Relaxed structures from a DFT study of the etch step NF3(g) → 2 F (each on 3 Co) + NF (on 3 Co) (NF3 breaking its N-F bond) on bare Co(0001)

They can include metastable forms and reference structures, such as a clean host or a free molecule. Learned potentials proposed many of the starting structures, and made any amorphous part.

A slab (Co64F3N, net moment 114.6 μB), relaxed in r2SCAN+rVV10 with the first 32 atoms held:
68
Lattice="9.8533 0 0 -4.9267 8.5332 0 0 0 22.5" pbc="T T F"
Co 0 1.422 6
Co 2.463 1.422 6
Co 4.927 1.422 6
Co 7.39 1.422 6
Co -1.232 3.555 6
Co 1.232 3.555 6
Co 3.695 3.555 6
Co 6.158 3.555 6
Co -2.463 5.689 6
Co 0 5.689 6
Co 2.463 5.689 6
Co 4.927 5.689 6
Co -3.695 7.822 6
Co -1.232 7.822 6
Co 1.232 7.822 6
Co 3.695 7.822 6
Co 1.232 0.711 8.001
Co 3.695 0.711 8.001
Co 6.158 0.711 8.001
Co 8.622 0.711 8.001
Co 0 2.844 8.001
Co 2.463 2.844 8.001
Co 4.927 2.844 8.001
Co 7.39 2.844 8.001
Co -1.232 4.978 8.001
Co 1.232 4.978 8.001
Co 3.695 4.978 8.001
Co 6.158 4.978 8.001
Co -2.463 7.111 8.001
Co 0 7.111 8.001
Co 2.463 7.111 8.001
Co 4.927 7.111 8.001
Co -0.005 1.448 10.096
Co 2.462 1.422 10.054
Co 4.921 1.425 10.06
Co 7.38 1.423 10.054
Co -1.218 3.547 10.094
Co 1.207 3.548 10.096
Co 3.688 3.561 10.052
Co 6.156 3.56 10.055
Co -2.47 5.689 10.052
Co -0.004 5.697 10.055
Co 2.458 5.689 10.056
Co 4.921 5.692 10.066
Co -3.703 7.827 10.055
Co -1.237 7.825 10.06
Co 1.227 7.825 10.061
Co 3.693 7.825 10.053
Co 1.236 0.699 11.975
Co 3.694 0.712 11.982
Co 6.152 0.711 11.983
Co 8.607 0.7 11.97
Co 2.476 2.845 11.969
Co 4.921 2.846 11.98
Co 7.37 2.846 11.975
Co -1.242 4.995 11.969
Co 1.234 4.994 11.977
Co 3.692 4.979 11.985
Co 6.154 4.981 11.985
Co -2.468 7.113 11.981
Co -0.004 7.116 11.982
Co 2.459 7.115 11.982
Co 4.922 7.114 11.986
Co -0.004 2.847 12.189
N -0.002 2.847 14.183
F 0.677 1.805 14.825
F -1.244 2.78 14.825
F 0.561 3.957 14.825

A slab (Co64F3N, net moment 114.6 μB), relaxed in r2SCAN+rVV10 with the first 32 atoms held:
68
Lattice="9.8533 0 0 -4.9267 8.5332 0 0 0 22.5" pbc="T T F"
Co 0 1.422 6
Co 2.463 1.422 6
Co 4.927 1.422 6
Co 7.39 1.422 6
Co -1.232 3.555 6
Co 1.232 3.555 6
Co 3.695 3.555 6
Co 6.158 3.555 6
Co -2.463 5.689 6
Co 0 5.689 6
Co 2.463 5.689 6
Co 4.927 5.689 6
Co -3.695 7.822 6
Co -1.232 7.822 6
Co 1.232 7.822 6
Co 3.695 7.822 6
Co 1.232 0.711 8.001
Co 3.695 0.711 8.001
Co 6.158 0.711 8.001
Co 8.622 0.711 8.001
Co 0 2.844 8.001
Co 2.463 2.844 8.001
Co 4.927 2.844 8.001
Co 7.39 2.844 8.001
Co -1.232 4.978 8.001
Co 1.232 4.978 8.001
Co 3.695 4.978 8.001
Co 6.158 4.978 8.001
Co -2.463 7.111 8.001
Co 0 7.111 8.001
Co 2.463 7.111 8.001
Co 4.927 7.111 8.001
Co -0.006 1.447 10.095
Co 2.462 1.423 10.055
Co 4.922 1.425 10.059
Co 7.381 1.423 10.055
Co -1.218 3.548 10.094
Co 1.207 3.548 10.095
Co 3.688 3.561 10.054
Co 6.155 3.56 10.054
Co -2.469 5.689 10.054
Co -0.005 5.697 10.056
Co 2.459 5.689 10.054
Co 4.921 5.692 10.066
Co -3.703 7.826 10.054
Co -1.237 7.825 10.059
Co 1.227 7.825 10.06
Co 3.693 7.826 10.054
Co 1.239 0.701 11.973
Co 3.693 0.712 11.981
Co 6.153 0.712 11.982
Co 8.606 0.7 11.973
Co 2.477 2.844 11.973
Co 4.921 2.845 11.981
Co 7.37 2.844 11.973
Co -1.241 4.996 11.972
Co 1.234 4.996 11.975
Co 3.692 4.981 11.986
Co 6.154 4.981 11.985
Co -2.468 7.114 11.982
Co -0.004 7.116 11.981
Co 2.458 7.114 11.982
Co 4.922 7.113 11.986
Co -0.005 2.847 12.187
N -0.005 2.849 14.18
F 1.047 2.186 14.823
F -1.104 2.269 14.822
F 0.044 4.093 14.82
